Relaxed structures: P-3m1 PdTe2(0001) on Fm-3m SnTe(111)

8 cells of PdTe2(0001) on 6 of SnTe(111), with [11-20] along [11-2]; the film is strained by −4.3% and −4.3% in the plane and +6.0% along its normal. The learned potential PET-MAD placed the film on the substrate, for up to three pairs of terminations. DFT then relaxed up to 6 Å on each side of the interface, with the rest of the substrate held and the rest of the film rigid, and the same atoms of each slab alone.

The interface (24 Pd, 42 Sn and 90 Te atoms), relaxed in r2SCAN+rVV10:
156
Lattice="-6.7216 -3.8807 0 6.7216 -11.6422 0 0 0 56" pbc="T T F"
Sn 2.183 -9.09 7.301
Sn -0.057 -5.209 7.301
Sn -2.298 -1.329 7.301
Te 2.282 -14.194 8.831
Te 4.452 -10.363 8.772
Te 0.041 -10.313 8.831
Te 2.212 -6.482 8.772
Te -2.199 -6.432 8.831
Te -0.029 -2.602 8.772
Sn 2.186 -11.666 10.52
Sn -0.054 -7.785 10.52
Sn -2.295 -3.905 10.52
Sn 4.451 -7.787 10.827
Sn 2.211 -3.907 10.827
Sn -0.03 -0.026 10.827
Te -0.022 -12.947 12.489
Te -2.263 -9.066 12.489
Te -4.503 -5.185 12.489
Te 4.518 -12.909 12.557
Te 2.277 -9.029 12.557
Te 0.037 -5.148 12.557
Sn 0 -10.349 14.362
Sn 4.481 -10.349 14.362
Sn -2.24 -6.468 14.362
Sn 2.24 -6.468 14.362
Sn -4.481 -2.587 14.362
Sn 0 -2.587 14.362
Te 2.24 -11.642 16.192
Te 0 -7.761 16.192
Te 4.481 -7.761 16.192
Te -2.241 -3.881 16.192
Te 2.241 -3.881 16.192
Te 0 0 16.192
Sn 0 -12.936 18.021
Sn -2.24 -9.055 18.021
Sn 2.24 -9.055 18.021
Sn -4.481 -5.174 18.021
Sn 0 -5.174 18.021
Sn -2.24 -1.294 18.021
Te 0 -10.349 19.851
Te 4.481 -10.349 19.851
Te -2.24 -6.468 19.851
Te 2.24 -6.468 19.851
Te -4.481 -2.587 19.851
Te 0 -2.587 19.851
Sn 2.24 -11.642 21.68
Sn 0 -7.761 21.68
Sn 4.481 -7.761 21.68
Sn -2.241 -3.881 21.68
Sn 2.241 -3.881 21.68
Sn 0 0 21.68
Te 0 -12.936 23.509
Te -2.24 -9.055 23.509
Te 2.24 -9.055 23.509
Te -4.481 -5.174 23.509
Te 0 -5.174 23.509
Te -2.24 -1.294 23.509
Sn 0 -10.349 25.339
Sn 4.481 -10.349 25.339
Sn -2.24 -6.468 25.339
Sn 2.24 -6.468 25.339
Sn -4.481 -2.587 25.339
Sn 0 -2.587 25.339
Te 2.209 -11.663 27.146
Te -0.012 -7.77 27.099
Te -2.249 -3.879 27.102
Te 2.229 -3.877 27.128
Te 6.703 -11.627 27.166
Te 4.481 -7.785 27.164
Sn -2.196 -9.053 28.82
Sn -4.458 -5.125 28.815
Sn 0.021 -12.935 28.9
Sn 0.08 -5.134 29.083
Sn 4.511 -12.903 29.172
Sn 2.282 -9.033 29.163
Te -2.31 -6.517 30.722
Te -0.128 -10.264 30.792
Te 2.29 -6.415 30.79
Te -4.448 -2.708 30.842
Te 0.081 -2.557 30.772
Te 4.413 -10.381 30.884
Sn 2.12 -11.687 32.22
Sn 0.025 -7.565 32.218
Sn -1.993 -3.964 32.23
Te 0.006 -5.228 34.605
Te -3.353 -7.144 34.698
Te 0.051 -12.973 34.819
Te 0.098 -9.217 34.808
Te 3.403 -7.185 34.751
Te -3.401 -3.241 34.847
Te 0.016 -1.31 34.778
Te 3.447 -11.016 34.898
Pd -2.213 -9.096 36.201
Pd 1.157 -7.194 36.211
Pd -2.2 -5.24 36.199
Pd 1.157 -3.286 36.193
Pd 4.54 -9.043 36.332
Pd -5.621 -3.292 36.338
Pd -2.185 -1.361 36.332
Pd 1.206 -11.095 36.369
Te 2.265 -5.235 37.639
Te -1.079 -7.173 37.662
Te -4.431 -5.253 37.716
Te -1.044 -3.342 37.703
Te 2.302 -13.055 37.819
Te -1.066 -10.981 37.767
Te 5.599 -11.027 37.804
Te 2.289 -9.095 37.781
Te 0.038 -12.984 40.208
Te 3.399 -11.044 40.208
Te 0.038 -9.104 40.208
Te -3.323 -7.163 40.208
Te 3.399 -7.163 40.208
Te 0.038 -5.223 40.208
Te -3.323 -3.283 40.208
Te 0.038 -1.342 40.208
Pd 1.159 -11.042 41.683
Pd -2.202 -9.102 41.683
Pd 4.519 -9.102 41.683
Pd 1.158 -7.162 41.683
Pd -2.202 -5.221 41.683
Pd -5.563 -3.281 41.683
Pd 1.158 -3.281 41.683
Pd -2.202 -1.341 41.683
Te 2.28 -12.982 43.16
Te -1.081 -11.042 43.16
Te 5.641 -11.042 43.16
Te 2.28 -9.101 43.16
Te -1.081 -7.161 43.16
Te -4.442 -5.221 43.16
Te 2.28 -5.221 43.16
Te -1.081 -3.28 43.16
Te 0.036 -12.991 45.71
Te 3.397 -11.05 45.71
Te 0.036 -9.11 45.71
Te -3.325 -7.17 45.71
Te 3.397 -7.17 45.71
Te 0.036 -5.229 45.71
Te -3.325 -3.289 45.71
Te 0.036 -1.349 45.71
Pd 1.157 -11.05 47.164
Pd -2.203 -9.109 47.164
Pd 4.518 -9.109 47.164
Pd 1.157 -7.169 47.164
Pd -2.203 -5.229 47.164
Pd -5.564 -3.288 47.164
Pd 1.157 -3.288 47.164
Pd -2.203 -1.348 47.164
Te 2.277 -12.991 48.65
Te -1.083 -11.05 48.65
Te 5.638 -11.05 48.65
Te 2.277 -9.11 48.65
Te -1.083 -7.17 48.65
Te -4.444 -5.229 48.65
Te 2.277 -5.229 48.65
Te -1.083 -3.289 48.65

The strained slab of P-3m1 PdTe2(0001) alone (24 Pd and 48 Te atoms), relaxed in r2SCAN+rVV10:
72
Lattice="-6.7216 -3.8807 0 6.7216 -11.6422 0 0 0 28" pbc="T T F"
Te 0.048 -12.976 7.032
Te 3.409 -11.036 7.032
Te 0.048 -9.096 7.032
Te -3.313 -7.155 7.032
Te 3.409 -7.155 7.032
Te 0.048 -5.215 7.032
Te -3.313 -3.275 7.032
Te 0.048 -1.334 7.032
Pd 1.167 -11.036 8.518
Pd -2.193 -9.095 8.518
Pd 4.528 -9.095 8.518
Pd 1.167 -7.155 8.518
Pd -2.193 -5.215 8.518
Pd -5.554 -3.274 8.518
Pd 1.167 -3.274 8.518
Pd -2.194 -1.334 8.518
Te 2.286 -12.977 9.973
Te -1.075 -11.037 9.973
Te 5.647 -11.037 9.973
Te 2.286 -9.097 9.973
Te -1.075 -7.156 9.973
Te -4.436 -5.216 9.973
Te 2.286 -5.216 9.973
Te -1.075 -3.275 9.973
Te 0.046 -12.977 12.525
Te 3.406 -11.036 12.525
Te 0.046 -9.096 12.525
Te -3.315 -7.156 12.525
Te 3.407 -7.156 12.525
Te 0.046 -5.215 12.525
Te -3.315 -3.275 12.525
Te 0.046 -1.334 12.525
Pd 1.166 -11.035 14.001
Pd -2.195 -9.094 14.001
Pd 4.527 -9.094 14.001
Pd 1.166 -7.154 14.001
Pd -2.195 -5.214 14.001
Pd -5.556 -3.273 14.001
Pd 1.166 -3.273 14.001
Pd -2.195 -1.333 14.001
Te 2.288 -12.974 15.478
Te -1.073 -11.034 15.478
Te 5.649 -11.034 15.478
Te 2.288 -9.094 15.478
Te -1.073 -7.153 15.478
Te -4.434 -5.213 15.478
Te 2.288 -5.213 15.478
Te -1.073 -3.272 15.478
Te 0.044 -12.983 18.027
Te 3.405 -11.043 18.027
Te 0.044 -9.102 18.027
Te -3.317 -7.162 18.027
Te 3.405 -7.162 18.027
Te 0.044 -5.222 18.027
Te -3.317 -3.281 18.027
Te 0.044 -1.341 18.027
Pd 1.165 -11.042 19.482
Pd -2.196 -9.101 19.482
Pd 4.526 -9.101 19.482
Pd 1.165 -7.161 19.482
Pd -2.196 -5.221 19.482
Pd -5.556 -3.28 19.482
Pd 1.165 -3.28 19.482
Pd -2.196 -1.34 19.482
Te 2.285 -12.983 20.968
Te -1.076 -11.042 20.968
Te 5.646 -11.042 20.968
Te 2.285 -9.102 20.968
Te -1.076 -7.162 20.968
Te -4.437 -5.221 20.968
Te 2.285 -5.221 20.968
Te -1.076 -3.281 20.968
